Relaxed crystal structures

Sr3HfO5 (Fm-3m), relaxed in r2SCAN:
{"group": "Fm-3m", "cell": {"a": 11.185}, "sites": [["Sr", "24e", 0.223, 0, 0], ["Hf", "8c", 0.25, 0.25, 0.25], ["O", "4a", 0, 0, 0], ["O", "4b", 0.5, 0.5, 0.5], ["O", "32f", 0.1499, 0.1499, 0.1499]]}

Sr3HfO5 (Pnma), relaxed in r2SCAN:
{"group": "Pbnm", "cell": {"a": 5.65, "b": 5.597, "c": 18.133}, "sites": [["Hf", "4b", 0.5, 0, 0], ["Sr", "8d", 1.0089, 0.0096, 0.1113], ["Sr", "4c", 0.983, 0.514, 0.25], ["O", "8d", 0.0273, 0.494, 0.1164], ["O", "8d", 0.6934, 0.3074, 0.0059], ["O", "4c", 0.9709, 0.9924, 0.25]]}

Sr3HfO5 (C2), relaxed in r2SCAN:
{"group": "C2", "cell": {"a": 13.348, "b": 4.068, "c": 11.884, "beta": 117.48}, "sites": [["Hf", "4c", 0.1222, 0, 0.1886], ["O", "2a", 0, 0.0073, 0], ["O", "4c", 0.2391, 0.0217, 0.3779], ["O", "4c", 0.989, 0.9807, 0.2352], ["O", "4c", 0.2494, 0.9843, 0.1309], ["O", "4c", 0.1183, 0.4995, 0.1821], ["O", "2b", 0, 0.2345, 0.5], ["Sr", "4c", 0.8891, 0.5078, 0.0522], ["Sr", "4c", 0.1104, 0.4798, 0.4061], ["Sr", "4c", 0.3456, 0.5159, 0.3041]]}

Sr3HfO5 (P-1), relaxed in r2SCAN:
{"group": "P-1", "cell": {"a": 11.951, "b": 9.204, "c": 8.031, "alpha": 76.58, "beta": 90.36, "gamma": 85.66}, "sites": [["Hf", "1a", 0, 0, 0], ["Hf", "1b", 0, 0, 0.5], ["Hf", "2i", 0.2441, 0.6504, 0.0895], ["Hf", "2i", 0.2419, 0.649, 0.5903], ["O", "2i", 0.1213, 0.8288, 0.006], ["O", "2i", 0.1095, 0.8115, 0.5868], ["O", "2i", 0.3787, 0.4977, 0.1662], ["O", "2i", 0.3831, 0.5051, 0.6079], ["O", "2i", 0.0118, 0.9648, 0.2592], ["O", "2i", 0.2339, 0.6954, 0.3293], ["O", "2i", 0.2482, 0.6126, 0.8506], ["O", "2i", 0.1236, 0.1593, 0.9736], ["O", "2i", 0.1356, 0.137, 0.4509], ["O", "2i", 0.3606, 0.8174, 0.0301], ["O", "2i", 0.3549, 0.825, 0.5616], ["O", "2i", 0.1192, 0.5048, 0.1579], ["O", "2i", 0.1401, 0.475, 0.6044], ["O", "2i", 0.6188, 0.8423, 0.2863], ["O", "2i", 0.6071, 0.8586, 0.7942], ["Sr", "2i", 0.2335, 0.9812, 0.2538], ["Sr", "2i", 0.2332, 0.975, 0.7505], ["Sr", "2i", 0.0166, 0.6794, 0.3293], ["Sr", "2i", 0.0029, 0.692, 0.8384], ["Sr", "2i", 0.4576, 0.6732, 0.3372], ["Sr", "2i", 0.4617, 0.6762, 0.8278], ["Sr", "2i", 0.2654, 0.3385, 0.4198], ["Sr", "2i", 0.2742, 0.3258, 0.8961], ["Sr", "1d", 0.5, 0, 0], ["Sr", "1f", 0.5, 0, 0.5]]}

Sr3HfO5 (P-4n2), relaxed in r2SCAN:
{"group": "P-4n2", "cell": {"a": 11.879, "c": 4.061}, "sites": [["Hf", "4g", 0.1239, 0.6239, 0.25], ["O", "2c", 0, 0.5, 0.25], ["O", "4g", 0.2469, 0.7469, 0.25], ["O", "4f", 0.6197, 0.8803, 0.25], ["O", "8i", 0.2437, 0.4943, 0.2414], ["O", "2a", 0, 0, 0], ["Sr", "4g", 0.6088, 0.1088, 0.25], ["Sr", "8i", 0.3479, 0.6135, 0.7307]]}

Sr3HfO5 (Pmc21), relaxed in r2SCAN:
{"group": "Pmc2_1", "cell": {"a": 36.131, "b": 5.671, "c": 5.63}, "sites": [["Hf", "4c", 0.0576, 0.7502, 0.5], ["Hf", "4c", 0.1731, 0.7479, 0.4997], ["Sr", "2a", 0, 0.7493, 0.0225], ["O", "2a", 0, 0.8023, 0.4884], ["O", "4c", 0.0515, 0.4498, 0.3007], ["O", "4c", 0.0636, 0.0501, 0.6993], ["Sr", "4c", 0.115, 0.7507, 0.9782], ["O", "4c", 0.1151, 0.7003, 0.5105], ["O", "4c", 0.1777, 0.4466, 0.3038], ["O", "4c", 0.1675, 0.0497, 0.6996], ["Sr", "4c", 0.2278, 0.7616, 0.017], ["O", "4c", 0.2308, 0.7892, 0.4892], ["Sr", "4c", 0.2975, 0.7281, 0.5258], ["O", "4c", 0.2968, 0.7147, 0.9853], ["Sr", "4c", 0.3647, 0.7741, 0.0269], ["O", "4c", 0.3649, 0.785, 0.4833], ["Sr", "4c", 0.4324, 0.7253, 0.5273], ["O", "4c", 0.4324, 0.7155, 0.9834], ["Sr", "2b", 0.5, 0.7749, 0.0273], ["O", "2b", 0.5, 0.7846, 0.4832]]}

Sr3HfO5 (P4/mmm), relaxed in r2SCAN:
{"group": "P4/mmm", "cell": {"a": 4.025, "c": 8.975}, "sites": [["Hf", "1a", 0, 0, 0], ["O", "2f", 0, 0.5, 0], ["O", "2g", 0, 0, 0.2341], ["Sr", "2h", 0.5, 0.5, 0.2179], ["Sr", "1b", 0, 0, 0.5], ["O", "1d", 0.5, 0.5, 0.5]]}

Sr3HfO5 (P2/c), relaxed in r2SCAN:
{"group": "P2/c", "cell": {"a": 11.889, "b": 4.065, "c": 13.358, "beta": 117.47}, "sites": [["Hf", "4g", 0.1886, 0.738, 0.372], ["O", "2e", 0, 0.7385, 0.25], ["O", "4g", 0.3782, 0.7421, 0.4877], ["O", "4g", 0.2341, 0.7337, 0.2381], ["O", "4g", 0.1316, 0.748, 0.4996], ["O", "4g", 0.1823, 0.2387, 0.3683], ["O", "2f", 0.5, 0.9884, 0.25], ["Sr", "4g", 0.0526, 0.2457, 0.1392], ["Sr", "4g", 0.4059, 0.2287, 0.3609], ["Sr", "4g", 0.3037, 0.2276, 0.5954]]}

Sr3HfO5 (P4/nmm), relaxed in r2SCAN:
{"group": "P4/nmm", "origin": 2, "cell": {"a": 7.68, "c": 5.585}, "sites": [["Sr", "2c", 0.25, 0.25, 0.4362], ["Sr", "4d", 0, 0, 0], ["Hf", "2b", 0.75, 0.25, 0.5], ["O", "2c", 0.25, 0.25, 0.8672], ["O", "8i", 0.25, 0.5515, 0.2841]]}
